Relaxed surfaces of InPt3Ca2 (R-3m)

Miller indices refer to the conventional cell with roughly a = 5.6 Å, c = 13.2 Å. A slab's termination, or an adsorbate's site, needn't be the most stable one. Unless it was free, the lattice is the bulk crystal's, which may come from another functional.

A (0001) slab (16 Ca, 8 In and 24 Pt atoms), relaxed in PBEsol:
48
Lattice="5.5916 0 0 0 9.685 0 0 0 32.3195" pbc="T T F"
In 0 9.653 7.512
Ca 2.796 1.807 8.207
Ca 0 6.339 8.301
Pt 0 1.655 9.631
Pt 1.444 4.079 9.737
Pt 4.148 4.079 9.737
Pt 1.414 8.858 9.677
Pt 4.178 8.858 9.677
Pt 2.796 6.399 9.763
Ca 2.796 1.593 11.308
Ca 0 6.473 11.375
In 0 3.227 11.818
In 2.796 8.065 11.848
Ca 0 0.008 12.32
Ca 2.796 4.833 12.401
Pt 2.796 0.001 13.998
Pt 1.392 2.414 13.988
Pt 4.199 2.414 13.988
Pt 0 4.831 14.004
Pt 1.4 7.27 14.016
Pt 4.192 7.27 14.016
Ca 0 9.68 15.544
Ca 2.796 4.848 15.59
In 2.796 1.622 16.15
In 0 6.449 16.169
Ca 0 3.223 16.729
Ca 2.796 8.076 16.776
Pt 1.396 0.801 18.303
Pt 4.196 0.801 18.303
Pt 2.796 3.24 18.316
Pt 1.404 5.657 18.332
Pt 4.188 5.657 18.332
Pt 0 8.07 18.322
Ca 0 3.238 19.919
Ca 2.796 8.062 20
In 0 0.006 20.471
In 2.796 4.844 20.501
Ca 2.796 1.598 20.945
Ca 0 6.478 21.011
Pt 0 1.672 22.557
Pt 1.352 3.991 22.582
Pt 4.24 3.991 22.582
Pt 1.382 8.898 22.642
Pt 4.209 8.898 22.642
Pt 2.796 6.415 22.689
Ca 2.796 1.732 24.019
Ca 0 6.264 24.112
In 2.796 8.103 24.807

A (0001) slab (8 Ca, 4 In and 12 Pt atoms), relaxed in PBEsol with the first 12 atoms held:
24
Lattice="5.5916 0 0 -2.7958 4.8425 0 0 0 31.7472" pbc="T T F"
In 0 3.228 11.835
Ca 0 0 12.407
Pt 2.796 0 13.997
Pt -1.398 2.421 13.997
Pt 1.398 2.421 13.997
Ca 0 0 15.587
In 2.796 1.614 16.16
Ca 0 3.228 16.732
Pt 1.398 0.807 18.322
Pt 4.194 0.807 18.322
Pt 2.796 3.228 18.322
Ca 0 3.228 19.912
In 0 0 7.494
Ca 2.796 1.614 8.166
Pt 0 1.626 9.67
Pt -1.388 4.029 9.67
Pt 1.388 4.029 9.67
Ca 2.796 1.614 11.293
In 0 0 20.509
Ca 2.796 1.614 20.922
Pt 0 1.668 22.59
Pt -1.352 4.009 22.59
Pt 1.352 4.009 22.59
Ca 2.796 1.614 23.954

A (01-12) slab (16 Ca, 8 In and 24 Pt atoms), relaxed in PBEsol:
48
Lattice="5.3969 0 0 0 11.1833 0 0 0 30.5423" pbc="T T F"
In 2.726 8.387 7.413
Pt 5.337 8.387 7.845
Ca 4.395 5.646 8.419
Ca 4.395 11.128 8.419
Pt 1.672 6.969 9.461
Pt 1.672 9.806 9.461
Pt 1.692 1.503 9.578
Pt 1.692 4.089 9.578
Ca 4.38 2.796 10.453
Ca 4.318 8.387 10.471
In 0.411 5.595 11.397
Pt 3.128 5.632 11.357
Pt 3.128 11.143 11.357
In 0.411 11.18 11.397
Ca 1.828 2.796 12.339
Ca 1.806 8.387 12.36
Pt 4.558 1.395 13.324
Pt 4.558 4.197 13.324
Pt 4.555 6.98 13.353
Pt 4.555 9.795 13.353
Ca 1.872 5.595 14.318
Ca 1.872 11.18 14.318
Pt 0.588 2.796 15.262
In 3.287 2.796 15.264
Pt 0.602 8.387 15.281
In 3.299 8.387 15.279
Ca 4.714 0.004 16.224
Ca 4.714 5.588 16.224
Pt 2.031 1.388 17.189
Pt 2.031 4.203 17.189
Pt 2.028 6.986 17.218
Pt 2.028 9.789 17.218
Ca 4.78 2.796 18.183
Ca 4.758 8.387 18.203
In 0.779 0.003 19.146
In 0.779 5.588 19.146
Pt 3.458 0.04 19.185
Pt 3.458 5.551 19.185
Ca 2.268 2.796 20.071
Ca 2.206 8.387 20.09
Pt 4.895 7.094 20.964
Pt 4.895 9.68 20.964
Pt 4.914 1.377 21.081
Pt 4.914 4.214 21.081
Ca 2.191 0.055 22.123
Ca 2.191 5.537 22.123
Pt 1.249 2.796 22.698
In 3.861 2.796 23.13

A (10-11) slab (12 Ca, 6 In and 18 Pt atoms), relaxed in PBEsol:
36
Lattice="5.5916 0 0 0 9.2326 0 0 0 28.6304" pbc="T T F"
Pt 2.796 5.664 7.628
Ca 0 6.356 7.665
Ca 2.796 2.872 8.149
In 2.796 7.675 9.49
In 0 2.956 9.658
Pt 1.443 5.217 9.931
Pt 4.149 5.217 9.931
Pt 1.376 0.716 9.956
Pt 4.216 0.716 9.956
Ca 0 7.513 11.316
Ca 2.796 2.891 11.54
Pt 2.796 8.929 12.041
Pt 0 4.348 12.077
Ca 0 1.243 12.628
Ca 2.796 5.928 12.587
In 2.796 1.213 14.332
Pt 1.398 3.538 14.315
Pt 4.194 3.538 14.315
In 0 5.863 14.299
Pt 1.398 8.154 14.315
Pt 4.194 8.154 14.315
Ca 0 1.148 16.043
Ca 2.796 5.833 16.003
Pt 2.796 2.728 16.553
Pt 0 7.379 16.59
Ca 0 4.185 17.091
Ca 2.796 8.795 17.314
Pt 1.353 1.859 18.699
Pt 4.238 1.859 18.699
Pt 1.42 6.359 18.674
Pt 4.171 6.359 18.674
In 2.796 4.12 18.973
In 0 8.633 19.14
Ca 0 4.204 20.481
Ca 2.796 0.719 20.965
Pt 0 1.412 21.003

A (01-15) slab (20 Ca, 10 In and 30 Pt atoms), relaxed in PBEsol:
60
Lattice="9.5739 0 0 -3.2658 10.6958 0 0 0 26.4561" pbc="T T F"
Pt 2.057 3.547 7.965
Ca 7.116 2.145 8.385
Ca 5.412 7.527 8.438
In 4.483 4.291 8.506
In 2.819 9.635 8.544
Ca 3.437 1.075 8.726
Ca 1.795 6.371 8.697
Pt 0.431 1.652 8.84
Pt -0.36 4.204 8.825
Pt -1.226 7.046 8.881
Pt -1.973 9.527 8.894
Pt 6.785 4.962 9.782
Pt 5.142 10.37 9.813
Ca 2.064 3.56 10.75
Ca 0.378 8.881 10.711
Pt 5.932 0.371 10.87
Pt 5.164 3.03 10.894
Pt 4.347 5.724 10.88
Pt 3.5 8.354 10.857
In 1.184 0.379 11.005
In -0.453 5.69 10.986
Ca 8.346 2.544 11.264
Ca 6.724 7.902 11.282
Pt 3.548 1.083 12.06
Pt 1.905 6.434 12.053
Ca 6.607 4.941 12.928
Ca 4.979 10.289 12.955
Pt 1.073 1.791 13.244
In 5.87 1.783 13.235
Pt 0.258 4.464 13.228
Pt -0.558 7.136 13.213
In 4.219 7.145 13.221
Pt -1.375 9.811 13.228
Ca 3.482 3.986 13.528
Ca 1.844 9.334 13.501
Pt 8.185 2.493 14.404
Pt 6.541 7.844 14.396
Ca 3.365 1.025 15.174
Ca 1.743 6.383 15.192
In 0.969 3.237 15.47
In -0.669 8.548 15.451
Pt 6.589 0.573 15.599
Pt 5.742 3.203 15.576
Pt 4.925 5.897 15.562
Pt 4.157 8.556 15.587
Ca 0.137 0.046 15.746
Ca -1.549 5.367 15.707
Pt 1.681 9.253 16.644
Pt 3.304 3.965 16.674
Pt 1.741 1.881 17.576
Pt 0.875 4.723 17.631
Pt 0.084 7.275 17.616
Pt -0.777 10.096 17.562
Ca 6.653 7.852 17.73
Ca 8.295 2.556 17.759
In 4.004 9.988 17.912
Ca 4.677 1.4 18.018
In 5.606 4.636 17.951
Ca 2.973 6.783 18.071
Pt -1.542 5.38 18.491

A (20-25) slab (24 Ca, 12 In and 36 Pt atoms), relaxed in PBEsol:
72
Lattice="11.1833 0 0 -2.7958 11.8303 0 0 0 25.6418" pbc="T T F"
In 0.003 0.239 7.401
Ca 0 5.263 7.883
Ca 5.592 5.373 7.883
Pt 0.019 8.161 8.484
Pt 5.575 8.224 8.49
Pt 1.428 2.149 8.712
Pt 9.754 2.146 8.709
Pt 4.244 2.163 8.804
Pt 6.938 2.161 8.799
Ca 0.119 11.253 8.972
Ca 5.471 11.253 8.963
In 2.813 4.373 9.1
In 8.37 4.371 9.088
Ca 2.795 8.761 9.112
Ca 8.389 8.889 9.115
Pt 0.002 0.297 10.126
Pt 5.591 0.338 10.15
Pt -1.387 6.37 10.254
Pt 1.371 6.357 10.264
Pt 4.216 6.37 10.267
Pt 6.985 6.385 10.256
Ca -0.005 3.586 10.856
Ca 5.597 3.626 10.886
In -0.007 8.559 11.063
In 5.598 8.559 11.078
Ca 2.805 1.675 11.303
Ca 8.379 1.666 11.299
Pt 2.786 4.715 11.915
Pt 8.397 4.706 11.902
Pt 1.411 10.643 11.935
Pt 4.181 10.646 11.937
Pt -1.407 10.652 11.941
Pt 6.998 10.656 11.944
Ca 2.795 7.877 12.58
Ca 8.389 7.866 12.563
In 0.001 0.965 12.819
In 5.591 0.954 12.823
Ca 0.001 5.873 13.062
Ca 5.59 5.884 13.079
Pt 1.385 3.107 13.707
Pt 4.203 3.097 13.7
Pt 6.981 3.094 13.698
Pt 9.798 3.103 13.704
Pt 0.01 9.035 13.727
Pt 5.582 9.044 13.74
Ca 2.787 0.245 14.339
Ca 8.396 0.254 14.343
In 2.803 5.191 14.579
In 8.381 5.191 14.563
Ca 8.382 10.123 14.756
Ca 2.8 10.164 14.785
Pt -1.42 7.38 15.375
Pt 1.425 7.393 15.377
Pt 4.183 7.38 15.387
Pt 6.994 7.365 15.386
Pt 0.001 1.581 15.492
Pt 5.59 1.623 15.516
Ca 5.59 4.86 16.526
Ca 0 4.988 16.53
In -0.017 9.377 16.542
In 5.609 9.379 16.554
Ca 2.677 2.497 16.67
Ca 8.508 2.496 16.679
Pt -1.448 11.587 16.838
Pt 7.042 11.589 16.843
Pt 1.367 11.601 16.93
Pt 4.225 11.604 16.933
Pt 8.404 5.526 17.152
Pt 2.777 5.588 17.158
Ca 8.388 8.377 17.759
Ca 2.796 8.487 17.759
In 5.588 1.68 18.241

A (10-17) slab (24 Ca, 12 In and 36 Pt atoms), relaxed in PBEsol:
72
Lattice="11.1833 0 0 -2.7958 12.0986 0 0 0 25.4063" pbc="T T F"
Pt 8.387 2.277 7.783
Ca -0.012 9.422 7.932
Ca 5.599 9.442 7.958
In 0.015 6.178 8.283
In 5.575 6.155 8.263
Pt 4.172 12.029 8.634
Pt 7.014 12.037 8.627
Pt 1.422 11.95 8.683
Pt -1.425 11.958 8.675
Ca -0.103 2.702 8.789
Ca 5.693 2.696 8.784
Ca 8.39 4.865 9.401
Pt 2.857 9.869 9.367
Pt 8.327 9.875 9.358
Ca 2.792 5.033 9.582
In 2.793 1.71 9.899
Pt 4.199 7.634 10.139
Pt 7.005 7.621 10.096
Pt -1.415 7.658 10.092
Pt 1.399 7.67 10.134
In 8.392 1.522 10.236
Pt 5.622 5.311 10.84
Pt -0.025 5.346 10.86
Ca -0.002 10.482 10.865
Ca 5.595 10.494 10.923
Ca 0.048 0.272 11.258
Ca 5.544 0.275 11.258
Pt 1.394 3.14 11.721
Pt 4.194 3.129 11.718
Pt 6.986 3.112 11.819
Pt 9.795 3.124 11.818
In 2.818 9.137 11.931
In 8.369 9.122 11.916
Ca 8.405 5.941 12.436
Pt 2.791 0.867 12.587
Ca 2.776 6.017 12.555
Pt 8.392 0.833 12.819
Ca 5.612 7.782 12.851
Ca -0.018 7.858 12.97
In 0.019 4.677 13.49
In 5.57 4.662 13.476
Pt -1.407 10.675 13.588
Pt 1.401 10.686 13.588
Pt 4.194 10.67 13.688
Pt 6.993 10.659 13.685
Ca -0.048 1.428 14.148
Ca 5.639 1.425 14.148
Ca 2.792 3.305 14.483
Ca 8.389 3.317 14.541
Pt 8.412 8.453 14.546
Pt 2.765 8.488 14.566
In 2.792 0.178 15.17
Pt -1.381 6.141 15.314
Pt 6.988 6.129 15.272
Pt 1.382 6.177 15.311
Pt 4.188 6.165 15.267
In 5.594 12.089 15.507
Ca 5.596 8.765 15.824
Pt 0.061 3.923 16.049
Pt 5.53 3.93 16.04
Ca -0.003 8.934 16.005
Ca 2.694 11.103 16.622
Ca 8.49 11.097 16.618
Pt 6.965 1.849 16.723
Pt 9.812 1.84 16.731
Pt 1.374 1.762 16.78
Pt 4.215 1.77 16.772
In 2.812 7.644 17.143
In 8.372 7.62 17.123
Ca 2.788 4.356 17.448
Ca 8.399 4.377 17.475
Pt 0 11.522 17.623
